Relaxed structures from a DFT study of XeF2 adsorbed on AlN(0001), with NH2 on three in four of the top Al atoms and NH3 on the rest

They can include metastable forms and reference structures, such as a clean host or a free molecule. Learned potentials proposed many of the starting structures, and made any amorphous part.

A slab (Al48F2H36N60Xe), relaxed in r2SCAN+rVV10 with the first 57 atoms held:
147
Lattice="10.7517 0 0 -5.3759 9.3113 0 0 0 33" pbc="T T F"
H 1.787 0.009 5
H -0.886 1.552 5
H 1.786 3.095 5
H 7.163 3.113 5
H 4.49 4.656 5
H 1.787 6.216 5
H 7.163 6.199 5
H -0.885 7.759 5
H 1.787 9.303 5
N 7.169 0.002 6.022
N 4.48 1.552 6.023
N 9.854 1.552 6.022
N 1.793 3.106 6.022
N 7.169 3.103 6.022
N -0.896 4.656 6.023
N 4.478 4.656 6.022
N -3.583 6.209 6.023
N 1.793 6.206 6.022
N -0.897 7.76 6.023
N 4.48 7.759 6.023
N -3.583 9.31 6.023
Al 3.621 0.063 6.587
Al 0.896 1.552 6.617
Al 6.199 1.552 6.587
Al 3.62 3.041 6.587
Al -1.755 3.167 6.587
Al 0.823 4.656 6.587
Al 6.272 4.656 6.617
Al -1.755 6.144 6.587
Al 3.62 6.271 6.587
Al 0.896 7.76 6.617
Al 6.199 7.759 6.587
Al 3.621 9.248 6.587
N 3.584 0 8.482
N 8.96 0 8.482
N 0.896 1.552 8.482
N 6.272 1.552 8.482
N -1.792 3.104 8.482
N 3.584 3.104 8.482
N 0.896 4.656 8.482
N 6.272 4.656 8.482
N -1.792 6.207 8.482
N 3.584 6.207 8.482
N -4.48 7.759 8.482
N 0.896 7.759 8.482
Al 1.792 0 9.07
Al 7.168 0 9.07
Al -0.896 1.552 9.07
Al 4.48 1.552 9.07
Al 1.792 3.104 9.07
Al 7.168 3.104 9.07
Al -0.896 4.656 9.07
Al 4.48 4.656 9.07
Al -3.584 6.207 9.07
Al 1.792 6.207 9.07
Al -0.896 7.759 9.07
Al 4.48 7.759 9.07
N 1.787 3.099 10.945
N 4.487 4.653 10.946
N 1.791 6.215 10.946
N 1.793 0.005 10.952
N 7.163 0 10.951
N -0.892 1.547 10.951
N 4.481 1.551 10.958
N 7.169 3.109 10.951
N -0.898 4.655 10.957
N 7.163 6.206 10.951
N -0.893 7.757 10.951
N 4.481 7.762 10.958
Al 8.952 0.002 11.568
Al 0.895 1.551 11.583
Al 6.279 1.557 11.567
Al 3.578 3.108 11.554
Al 8.96 3.094 11.565
Al 0.902 4.658 11.55
Al 6.274 4.655 11.584
Al -1.799 6.211 11.565
Al 3.586 6.201 11.551
Al -4.473 7.763 11.569
Al 0.895 7.762 11.58
Al -1.792 9.305 11.567
N -1.779 3.087 13.449
N 3.571 3.109 13.43
N 0.905 4.664 13.425
N -1.804 6.204 13.448
N 3.59 6.196 13.425
N 0.895 1.552 13.463
N 6.277 1.57 13.452
N 6.274 4.654 13.462
N -4.475 7.772 13.454
N 0.895 7.761 13.458
N -1.783 9.304 13.452
N 3.565 9.306 13.454
Al 4.477 1.562 13.972
Al -0.889 4.653 13.961
Al 4.476 7.752 13.974
Al 1.804 0.01 14.092
Al 7.143 0.006 14.085
Al 9.861 1.528 14.085
Al 1.783 3.111 14.065
Al 7.185 3.12 14.087
Al 4.48 4.647 14.066
Al 1.805 6.212 14.051
Al 7.155 6.211 14.094
Al -0.895 7.744 14.083
N 1.922 0.127 15.935
N 6.954 0.059 15.931
N 9.91 1.343 15.928
N 4.435 1.654 15.903
N 1.662 3.143 15.93
N 7.326 3.251 15.926
N 4.527 4.538 15.926
N -0.806 4.655 15.891
N 1.872 6.314 15.912
N 7.011 6.269 15.935
N -0.85 7.599 15.932
N 4.428 7.673 15.906
H 3.536 1.262 16.213
H 4.503 2.66 16.172
H 0.035 4.104 16.17
H 5.357 5.037 16.242
H -0.714 5.634 16.188
H 1.003 6.77 16.19
H 5.217 7.09 16.216
H 3.527 7.233 16.186
H 5.211 1.103 16.279
H 1.682 2.176 16.25
H -1.675 4.261 16.263
H 4.524 8.621 16.278
H 7.167 0.934 16.389
H 9.056 1.086 16.402
H 7.978 2.651 16.409
H 2.46 3.564 16.393
H 3.769 5 16.415
H 1.846 5.413 16.377
H -3.572 7.136 16.422
H -1.679 7.343 16.447
H -0.337 8.325 16.419
H -2.81 8.848 16.439
H 1.06 0.227 16.457
H -0.331 1.998 16.504
H 6.516 3.401 16.512
H 7.368 5.502 16.487
H 1.915 8.607 16.503
F -1.754 6.174 18.609
Xe 0.187 6.334 19.104
F 2.107 6.488 19.613

A slab (Al48F2H36N60Xe), relaxed in r2SCAN+rVV10 with the first 57 atoms held:
147
Lattice="10.7517 0 0 -5.3759 9.3113 0 0 0 33" pbc="T T F"
H 1.787 0.009 5
H -0.886 1.552 5
H 1.786 3.095 5
H 7.163 3.113 5
H 4.49 4.656 5
H 1.787 6.216 5
H 7.163 6.199 5
H -0.885 7.759 5
H 1.787 9.303 5
N 7.169 0.002 6.022
N 4.48 1.552 6.023
N 9.854 1.552 6.022
N 1.793 3.106 6.022
N 7.169 3.103 6.022
N -0.896 4.656 6.023
N 4.478 4.656 6.022
N -3.583 6.209 6.023
N 1.793 6.206 6.022
N -0.897 7.76 6.023
N 4.48 7.759 6.023
N -3.583 9.31 6.023
Al 3.621 0.063 6.587
Al 0.896 1.552 6.617
Al 6.199 1.552 6.587
Al 3.62 3.041 6.587
Al -1.755 3.167 6.587
Al 0.823 4.656 6.587
Al 6.272 4.656 6.617
Al -1.755 6.144 6.587
Al 3.62 6.271 6.587
Al 0.896 7.76 6.617
Al 6.199 7.759 6.587
Al 3.621 9.248 6.587
N 3.584 0 8.482
N 8.96 0 8.482
N 0.896 1.552 8.482
N 6.272 1.552 8.482
N -1.792 3.104 8.482
N 3.584 3.104 8.482
N 0.896 4.656 8.482
N 6.272 4.656 8.482
N -1.792 6.207 8.482
N 3.584 6.207 8.482
N -4.48 7.759 8.482
N 0.896 7.759 8.482
Al 1.792 0 9.07
Al 7.168 0 9.07
Al -0.896 1.552 9.07
Al 4.48 1.552 9.07
Al 1.792 3.104 9.07
Al 7.168 3.104 9.07
Al -0.896 4.656 9.07
Al 4.48 4.656 9.07
Al -3.584 6.207 9.07
Al 1.792 6.207 9.07
Al -0.896 7.759 9.07
Al 4.48 7.759 9.07
N 1.792 0.007 10.946
N 7.162 6.204 10.945
N -0.888 7.758 10.946
N -0.892 1.548 10.95
N 4.481 1.554 10.959
N 1.788 3.103 10.951
N 7.168 3.109 10.951
N -0.894 4.655 10.957
N 4.483 4.651 10.952
N 1.794 6.213 10.952
N 4.478 7.758 10.958
N 1.787 9.309 10.951
Al 8.952 0.002 11.564
Al 0.897 1.553 11.582
Al 6.279 1.555 11.567
Al 3.576 3.106 11.569
Al 8.96 3.096 11.562
Al 0.904 4.661 11.565
Al 6.27 4.655 11.582
Al -1.798 6.213 11.551
Al 3.585 6.199 11.569
Al -4.474 7.763 11.554
Al 0.898 7.76 11.585
Al -1.791 9.304 11.554
N -1.783 3.095 13.443
N 0.903 4.673 13.45
N -1.805 6.213 13.424
N -4.471 7.769 13.43
N -1.788 9.299 13.429
N 3.57 9.306 13.446
N 0.897 1.554 13.461
N 6.277 1.564 13.452
N 3.565 3.098 13.457
N 6.27 4.656 13.46
N 3.597 6.192 13.455
N 0.899 7.76 13.466
Al 4.478 1.543 13.973
Al -0.9 4.665 13.957
Al 4.487 7.759 13.972
Al 1.803 0.005 14.065
Al 7.157 0.008 14.098
Al 9.854 1.534 14.076
Al 1.768 3.11 14.088
Al 7.181 3.115 14.082
Al 4.486 4.632 14.088
Al 1.808 6.222 14.089
Al 7.159 6.215 14.063
Al -0.896 7.749 14.065
N 7.021 0.019 15.94
N 1.888 0.098 15.927
N 9.917 1.391 15.917
N 4.447 1.457 15.905
N 1.58 3.159 15.938
N 7.307 3.228 15.93
N 4.538 4.443 15.931
N -0.949 4.743 15.884
N 7.041 6.231 15.925
N 1.945 6.335 15.932
N -0.86 7.625 15.925
N 4.581 7.758 15.903
H 1.035 0.555 16.245
H 5.243 0.876 16.202
H 3.549 1.01 16.186
H -0.162 4.199 16.249
H -1.849 4.322 16.169
H 7.067 5.265 16.248
H -0.898 5.747 16.166
H 5.418 7.201 16.179
H 4.687 8.735 16.206
H 4.54 2.403 16.282
H 3.716 7.367 16.284
H -0.026 8.107 16.256
H -0.256 2.086 16.373
H 7.867 2.531 16.395
H 6.426 3.325 16.421
H 1.796 4.03 16.404
H 3.689 4.18 16.41
H 2.624 5.743 16.39
H -2.921 6.661 16.392
H -1.616 8.101 16.402
H -3.508 8.511 16.397
H 1.936 8.478 16.407
H 7.235 0.805 16.533
H 9.114 1.158 16.48
H 1.929 2.392 16.5
H 5.05 5.099 16.507
H 1.133 6.422 16.528
F 8.189 1.633 18.669
Xe -1.215 3.071 19.054
F 0.133 4.496 19.408

A slab (Al48F2H36N60Xe), relaxed in r2SCAN+rVV10 with the first 57 atoms held:
147
Lattice="10.7517 0 0 -5.3759 9.3113 0 0 0 33" pbc="T T F"
H 1.787 0.009 5
H -0.886 1.552 5
H 1.786 3.095 5
H 7.163 3.113 5
H 4.49 4.656 5
H 1.787 6.216 5
H 7.163 6.199 5
H -0.885 7.759 5
H 1.787 9.303 5
N 7.169 0.002 6.022
N 4.48 1.552 6.023
N 9.854 1.552 6.022
N 1.793 3.106 6.022
N 7.169 3.103 6.022
N -0.896 4.656 6.023
N 4.478 4.656 6.022
N -3.583 6.209 6.023
N 1.793 6.206 6.022
N -0.897 7.76 6.023
N 4.48 7.759 6.023
N -3.583 9.31 6.023
Al 3.621 0.063 6.587
Al 0.896 1.552 6.617
Al 6.199 1.552 6.587
Al 3.62 3.041 6.587
Al -1.755 3.167 6.587
Al 0.823 4.656 6.587
Al 6.272 4.656 6.617
Al -1.755 6.144 6.587
Al 3.62 6.271 6.587
Al 0.896 7.76 6.617
Al 6.199 7.759 6.587
Al 3.621 9.248 6.587
N 3.584 0 8.482
N 8.96 0 8.482
N 0.896 1.552 8.482
N 6.272 1.552 8.482
N -1.792 3.104 8.482
N 3.584 3.104 8.482
N 0.896 4.656 8.482
N 6.272 4.656 8.482
N -1.792 6.207 8.482
N 3.584 6.207 8.482
N -4.48 7.759 8.482
N 0.896 7.759 8.482
Al 1.792 0 9.07
Al 7.168 0 9.07
Al -0.896 1.552 9.07
Al 4.48 1.552 9.07
Al 1.792 3.104 9.07
Al 7.168 3.104 9.07
Al -0.896 4.656 9.07
Al 4.48 4.656 9.07
Al -3.584 6.207 9.07
Al 1.792 6.207 9.07
Al -0.896 7.759 9.07
Al 4.48 7.759 9.07
N 1.791 0.008 10.945
N 7.162 6.203 10.945
N -0.889 7.758 10.945
N -0.892 1.548 10.952
N 4.481 1.554 10.959
N 1.788 3.102 10.95
N 7.168 3.108 10.951
N -0.894 4.654 10.957
N 4.482 4.652 10.951
N 1.794 6.213 10.951
N 4.477 7.759 10.957
N 1.787 9.31 10.953
Al -1.797 6.212 11.549
Al 8.953 0.003 11.569
Al 0.895 1.554 11.583
Al 6.278 1.555 11.569
Al 3.576 3.107 11.569
Al 8.96 3.095 11.565
Al 0.905 4.661 11.564
Al 6.269 4.654 11.58
Al 3.585 6.199 11.569
Al -4.475 7.764 11.55
Al 0.898 7.759 11.584
Al -1.792 9.304 11.554
N -1.784 3.095 13.449
N 0.905 4.674 13.448
N -1.803 6.212 13.422
N -4.472 7.77 13.423
N -1.789 9.298 13.429
N 0.896 1.555 13.462
N 6.275 1.564 13.456
N 3.565 3.099 13.454
N 6.269 4.654 13.458
N 3.597 6.193 13.454
N 0.897 7.759 13.464
N 3.572 9.307 13.454
Al 4.473 1.544 13.973
Al -0.896 4.664 13.956
Al 7.158 6.215 14.047
Al 4.489 7.757 13.973
Al 1.8 0.004 14.062
Al 7.154 0.005 14.094
Al 9.859 1.538 14.09
Al 1.769 3.111 14.089
Al 7.177 3.116 14.087
Al 4.487 4.632 14.091
Al 1.808 6.223 14.088
Al -0.898 7.748 14.065
N 7.006 0.035 15.938
N 1.876 0.088 15.924
N 9.883 1.384 15.934
N 4.425 1.454 15.904
N 1.58 3.158 15.93
N 7.313 3.222 15.938
N 4.535 4.439 15.928
N -0.938 4.734 15.884
N 7.056 6.239 15.909
N 1.953 6.343 15.93
N -0.878 7.625 15.93
N 4.589 7.741 15.905
H 1.031 0.56 16.243
H 5.209 0.862 16.207
H 3.52 1.016 16.179
H -1.841 4.322 16.162
H 7.057 5.269 16.217
H -0.884 5.736 16.169
H 5.424 7.18 16.177
H 4.702 8.711 16.219
H 4.527 2.399 16.282
H -0.162 4.181 16.259
H -2.866 6.64 16.333
H 3.723 7.348 16.283
H -0.032 8.083 16.264
H 9.062 1.067 16.427
H 7.958 2.584 16.383
H 1.787 4.019 16.415
H 3.694 4.147 16.404
H 2.632 5.736 16.369
H -1.623 8.137 16.388
H -3.537 8.498 16.387
H 1.95 8.531 16.448
H 7.178 0.873 16.471
H -0.361 2.068 16.479
H 1.876 2.38 16.505
H 6.457 3.291 16.475
H 5.064 5.039 16.547
H 1.146 6.415 16.535
F 6.208 4.7 18.864
Xe -2.576 5.007 19.051
F -0.604 5.29 19.229

A slab (Al48F2H36N60Xe), relaxed in r2SCAN+rVV10 with the first 57 atoms held:
147
Lattice="10.7517 0 0 -5.3759 9.3113 0 0 0 33" pbc="T T F"
H 1.787 0.009 5
H -0.886 1.552 5
H 1.786 3.095 5
H 7.163 3.113 5
H 4.49 4.656 5
H 1.787 6.216 5
H 7.163 6.199 5
H -0.885 7.759 5
H 1.787 9.303 5
N 7.169 0.002 6.022
N 4.48 1.552 6.023
N 9.854 1.552 6.022
N 1.793 3.106 6.022
N 7.169 3.103 6.022
N -0.896 4.656 6.023
N 4.478 4.656 6.022
N -3.583 6.209 6.023
N 1.793 6.206 6.022
N -0.897 7.76 6.023
N 4.48 7.759 6.023
N -3.583 9.31 6.023
Al 3.621 0.063 6.587
Al 0.896 1.552 6.617
Al 6.199 1.552 6.587
Al 3.62 3.041 6.587
Al -1.755 3.167 6.587
Al 0.823 4.656 6.587
Al 6.272 4.656 6.617
Al -1.755 6.144 6.587
Al 3.62 6.271 6.587
Al 0.896 7.76 6.617
Al 6.199 7.759 6.587
Al 3.621 9.248 6.587
N 3.584 0 8.482
N 8.96 0 8.482
N 0.896 1.552 8.482
N 6.272 1.552 8.482
N -1.792 3.104 8.482
N 3.584 3.104 8.482
N 0.896 4.656 8.482
N 6.272 4.656 8.482
N -1.792 6.207 8.482
N 3.584 6.207 8.482
N -4.48 7.759 8.482
N 0.896 7.759 8.482
Al 1.792 0 9.07
Al 7.168 0 9.07
Al -0.896 1.552 9.07
Al 4.48 1.552 9.07
Al 1.792 3.104 9.07
Al 7.168 3.104 9.07
Al -0.896 4.656 9.07
Al 4.48 4.656 9.07
Al -3.584 6.207 9.07
Al 1.792 6.207 9.07
Al -0.896 7.759 9.07
Al 4.48 7.759 9.07
N 1.79 0.007 10.945
N 7.163 6.204 10.946
N -0.889 7.757 10.946
N -0.893 1.549 10.952
N 4.481 1.553 10.958
N 1.786 3.103 10.95
N 7.17 3.108 10.951
N -0.895 4.655 10.958
N 4.484 4.652 10.951
N 1.794 6.213 10.951
N 4.478 7.759 10.959
N 1.788 9.309 10.952
Al 8.953 0.003 11.568
Al 0.895 1.553 11.582
Al 6.279 1.555 11.565
Al 3.575 3.107 11.563
Al 8.961 3.097 11.568
Al 0.903 4.662 11.566
Al 6.272 4.654 11.581
Al -1.798 6.212 11.554
Al 3.585 6.199 11.567
Al -4.474 7.762 11.555
Al 0.898 7.759 11.585
Al -1.794 9.303 11.55
N 6.276 1.564 13.449
N 3.563 3.099 13.446
N 0.902 4.677 13.45
N -1.804 6.213 13.43
N -4.471 7.768 13.431
N -1.792 9.298 13.425
N 0.896 1.554 13.46
N -1.781 3.097 13.453
N 6.273 4.654 13.459
N 3.597 6.191 13.453
N 0.898 7.758 13.465
N 3.572 9.307 13.453
Al 4.473 1.542 13.957
Al -0.898 4.667 13.972
Al 4.488 7.757 13.973
Al 1.801 0.005 14.064
Al 7.154 0.005 14.092
Al 9.859 1.538 14.089
Al 1.767 3.114 14.081
Al 7.18 3.112 14.087
Al 4.489 4.629 14.076
Al 1.811 6.222 14.094
Al 7.159 6.214 14.065
Al -0.898 7.752 14.065
N 1.861 0.111 15.929
N 7.002 0.061 15.935
N 9.879 1.377 15.933
N 4.419 1.492 15.886
N 1.574 3.145 15.92
N 7.293 3.22 15.932
N 4.536 4.427 15.924
N -0.937 4.757 15.904
N 7.035 6.227 15.926
N 1.918 6.369 15.934
N -0.861 7.655 15.925
N 4.566 7.734 15.905
H 0.983 0.54 16.224
H 5.207 0.921 16.215
H 3.516 1.056 16.165
H 4.509 2.466 16.204
H -1.831 4.361 16.219
H 7.072 5.258 16.24
H -0.873 5.761 16.178
H 5.405 7.179 16.18
H -0.047 8.178 16.244
H 4.665 8.703 16.231
H -0.155 4.209 16.273
H 3.695 7.328 16.261
H 7.162 0.925 16.43
H 9.036 1.082 16.404
H 1.826 2.319 16.448
H 7.952 2.635 16.424
H 3.63 4.314 16.355
H -2.942 6.667 16.407
H -1.634 8.101 16.405
H -3.51 8.53 16.41
H -0.391 2.082 16.475
H 6.436 3.312 16.462
H 1.786 3.967 16.466
H 5.053 5.109 16.466
H 2.483 5.753 16.499
H 1.074 6.566 16.457
H 1.96 8.586 16.477
F 2.663 4.603 18.578
Xe 3.486 2.854 19.134
F 4.304 1.126 19.682

A slab (Al48F2H36N60Xe), relaxed in r2SCAN+rVV10 with the first 57 atoms held:
147
Lattice="10.7517 0 0 -5.3759 9.3113 0 0 0 33" pbc="T T F"
H 1.787 0.009 5
H -0.886 1.552 5
H 1.786 3.095 5
H 7.163 3.113 5
H 4.49 4.656 5
H 1.787 6.216 5
H 7.163 6.199 5
H -0.885 7.759 5
H 1.787 9.303 5
N 7.169 0.002 6.022
N 4.48 1.552 6.023
N 9.854 1.552 6.022
N 1.793 3.106 6.022
N 7.169 3.103 6.022
N -0.896 4.656 6.023
N 4.478 4.656 6.022
N -3.583 6.209 6.023
N 1.793 6.206 6.022
N -0.897 7.76 6.023
N 4.48 7.759 6.023
N -3.583 9.31 6.023
Al 3.621 0.063 6.587
Al 0.896 1.552 6.617
Al 6.199 1.552 6.587
Al 3.62 3.041 6.587
Al -1.755 3.167 6.587
Al 0.823 4.656 6.587
Al 6.272 4.656 6.617
Al -1.755 6.144 6.587
Al 3.62 6.271 6.587
Al 0.896 7.76 6.617
Al 6.199 7.759 6.587
Al 3.621 9.248 6.587
N 3.584 0 8.482
N 8.96 0 8.482
N 0.896 1.552 8.482
N 6.272 1.552 8.482
N -1.792 3.104 8.482
N 3.584 3.104 8.482
N 0.896 4.656 8.482
N 6.272 4.656 8.482
N -1.792 6.207 8.482
N 3.584 6.207 8.482
N -4.48 7.759 8.482
N 0.896 7.759 8.482
Al 1.792 0 9.07
Al 7.168 0 9.07
Al -0.896 1.552 9.07
Al 4.48 1.552 9.07
Al 1.792 3.104 9.07
Al 7.168 3.104 9.07
Al -0.896 4.656 9.07
Al 4.48 4.656 9.07
Al -3.584 6.207 9.07
Al 1.792 6.207 9.07
Al -0.896 7.759 9.07
Al 4.48 7.759 9.07
N 1.79 0.001 10.944
N 1.794 3.104 10.947
N 4.485 4.653 10.947
N 1.789 6.216 10.947
N 7.167 6.2 10.945
N -0.891 7.762 10.95
N 7.165 0 10.954
N -0.892 1.556 10.956
N 4.482 1.551 10.958
N 7.166 3.103 10.958
N -0.896 4.657 10.957
N 4.476 7.758 10.954
Al 8.955 0.002 11.558
Al 6.271 1.548 11.582
Al 0.907 1.553 11.569
Al -1.794 3.107 11.562
Al 3.585 3.105 11.569
Al 0.905 4.661 11.56
Al 6.27 4.655 11.577
Al -1.794 6.217 11.559
Al 3.58 6.197 11.56
Al -4.475 7.755 11.553
Al 0.896 7.762 11.588
Al -1.796 9.309 11.568
N 8.965 0.005 13.446
N 0.905 1.556 13.442
N 3.584 3.105 13.448
N 0.904 4.67 13.434
N -1.792 6.219 13.437
N 3.584 6.191 13.437
N 6.271 7.742 13.424
N -1.81 9.308 13.445
N 6.267 1.547 13.479
N -1.79 3.109 13.464
N 6.276 4.648 13.454
N 0.898 7.769 13.466
Al -0.876 1.545 14.006
Al 4.448 1.542 14.035
Al -0.882 4.679 13.978
Al 4.48 7.744 13.963
Al 1.794 3.112 14.075
Al 7.152 3.091 14.059
Al 4.488 4.647 14.086
Al -3.578 6.204 14.063
Al 1.803 6.223 14.084
Al -0.898 7.773 14.078
Al -3.605 9.302 14.082
Al 1.796 9.308 14.12
N 7.234 0.046 15.95
N 4.519 1.536 15.934
N -0.808 1.711 15.935
N 1.633 3.198 15.902
N 7.528 3.235 15.944
N 4.566 4.731 15.937
N -0.786 4.795 15.915
N -3.458 6.09 15.903
N 1.919 6.317 15.908
N -0.855 7.686 15.937
N 4.509 7.75 15.89
N -3.838 9.185 15.893
H 0.034 2.299 16.133
H 7.44 4.263 16.099
H 5.218 0.838 16.2
H 9.087 2.205 16.238
H 4.939 2.413 16.233
H 1.857 4.133 16.23
H 0.08 4.335 16.221
H -0.782 5.811 16.161
H 4.538 6.776 16.226
H 3.661 8.201 16.237
H -3.534 8.277 16.228
H 5.362 8.294 16.157
H 0.014 8.073 16.29
H 3.839 4.244 16.448
H -1.564 4.346 16.393
H 5.431 4.481 16.397
H 2.72 5.952 16.402
H -2.66 6.506 16.365
H -1.577 8.224 16.408
H 10.074 0.859 16.465
H 6.498 6.175 16.518
H 1.852 8.499 16.483
H 1.886 0.543 16.592
H 7.239 0.849 16.56
H 2.046 2.549 16.589
H 1.151 6.397 16.554
H 3.689 1.436 16.664
F 6.67 2.754 17.026
F 2.773 1.481 17.699
Xe 2.434 4.554 19.385

A slab (Al48F2H36N60Xe), relaxed in r2SCAN+rVV10 with the first 57 atoms held:
147
Lattice="10.7517 0 0 -5.3759 9.3113 0 0 0 33" pbc="T T F"
H 1.787 0.009 5
H -0.886 1.552 5
H 1.786 3.095 5
H 7.163 3.113 5
H 4.49 4.656 5
H 1.787 6.216 5
H 7.163 6.199 5
H -0.885 7.759 5
H 1.787 9.303 5
N 7.169 0.002 6.022
N 4.48 1.552 6.023
N 9.854 1.552 6.022
N 1.793 3.106 6.022
N 7.169 3.103 6.022
N -0.896 4.656 6.023
N 4.478 4.656 6.022
N -3.583 6.209 6.023
N 1.793 6.206 6.022
N -0.897 7.76 6.023
N 4.48 7.759 6.023
N -3.583 9.31 6.023
Al 3.621 0.063 6.587
Al 0.896 1.552 6.617
Al 6.199 1.552 6.587
Al 3.62 3.041 6.587
Al -1.755 3.167 6.587
Al 0.823 4.656 6.587
Al 6.272 4.656 6.617
Al -1.755 6.144 6.587
Al 3.62 6.271 6.587
Al 0.896 7.76 6.617
Al 6.199 7.759 6.587
Al 3.621 9.248 6.587
N 3.584 0 8.482
N 8.96 0 8.482
N 0.896 1.552 8.482
N 6.272 1.552 8.482
N -1.792 3.104 8.482
N 3.584 3.104 8.482
N 0.896 4.656 8.482
N 6.272 4.656 8.482
N -1.792 6.207 8.482
N 3.584 6.207 8.482
N -4.48 7.759 8.482
N 0.896 7.759 8.482
Al 1.792 0 9.07
Al 7.168 0 9.07
Al -0.896 1.552 9.07
Al 4.48 1.552 9.07
Al 1.792 3.104 9.07
Al 7.168 3.104 9.07
Al -0.896 4.656 9.07
Al 4.48 4.656 9.07
Al -3.584 6.207 9.07
Al 1.792 6.207 9.07
Al -0.896 7.759 9.07
Al 4.48 7.759 9.07
N 1.793 3.108 10.948
N 7.165 3.11 10.946
N -0.893 4.657 10.944
N 4.486 4.66 10.948
N -3.587 9.31 10.948
N 1.792 9.3 10.949
N -0.895 1.555 10.96
N 4.482 1.552 10.953
N 1.788 6.204 10.958
N 7.165 6.206 10.951
N -0.893 7.757 10.957
N 4.481 7.756 10.956
Al 0.908 1.558 11.557
Al 6.283 1.55 11.55
Al -1.794 3.125 11.564
Al 3.586 3.113 11.555
Al 0.885 4.652 11.59
Al 6.273 4.659 11.581
Al -1.793 6.193 11.575
Al 3.581 6.202 11.57
Al -4.478 7.755 11.573
Al 0.897 7.751 11.58
Al -1.795 9.31 11.552
Al 3.582 9.305 11.555
N 3.579 0.007 13.441
N 6.286 1.543 13.426
N 0.912 1.56 13.429
N -1.798 3.12 13.438
N 3.601 3.108 13.431
N -1.791 6.189 13.442
N 3.584 9.308 13.448
N 0.893 4.64 13.474
N 6.277 4.658 13.458
N 3.581 6.207 13.452
N 0.891 7.751 13.467
N 6.267 7.762 13.465
Al -0.892 1.56 13.932
Al 4.495 1.558 13.963
Al 7.166 3.106 14.05
Al -0.91 7.743 13.998
Al 4.474 7.757 14.036
Al 1.782 0.001 14.065
Al 1.816 3.107 14.072
Al 4.489 4.658 14.079
Al -3.573 6.204 14.083
Al 1.787 6.194 14.083
Al 1.789 9.309 14.08
Al -0.859 4.629 14.213
N -0.682 1.722 15.841
F -0.817 5.452 15.76
N 1.862 0.015 15.929
N 4.66 1.619 15.907
N 2.079 2.993 15.898
N 7.262 3.115 15.9
N 4.613 4.574 15.933
N 1.906 6.212 15.943
N 7.082 6.245 15.934
N -0.99 7.998 15.929
N 1.655 9.231 15.924
H 0.301 1.482 15.973
N -0.768 3.161 15.974
N 4.395 7.668 15.97
H -1.794 3.342 16.123
H -1.865 8.524 16.147
H 5.507 1.082 16.17
H 4.787 2.622 16.152
H 2.993 3.276 16.224
H 5.428 5.123 16.214
H 2.024 5.247 16.237
H 3.546 7.087 16.163
H 1.777 8.26 16.208
H 1.973 0.967 16.286
H -1.044 7.072 16.349
H 5.21 7.131 16.291
H -0.158 8.493 16.271
H 3.858 1.277 16.426
H 7.348 2.233 16.392
H 6.551 3.634 16.397
H 7.582 5.487 16.387
H 1.039 6.462 16.404
H -3.333 7.09 16.375
H 3.856 4.972 16.473
H -4.192 8.866 16.521
H 7.698 0.366 16.558
H 1.426 3.337 16.581
H 4.261 8.494 16.598
H 9.572 1.183 16.667
H -0.321 3.457 16.837
F 9.162 0.365 17.673
Xe 0.916 1.939 19.421
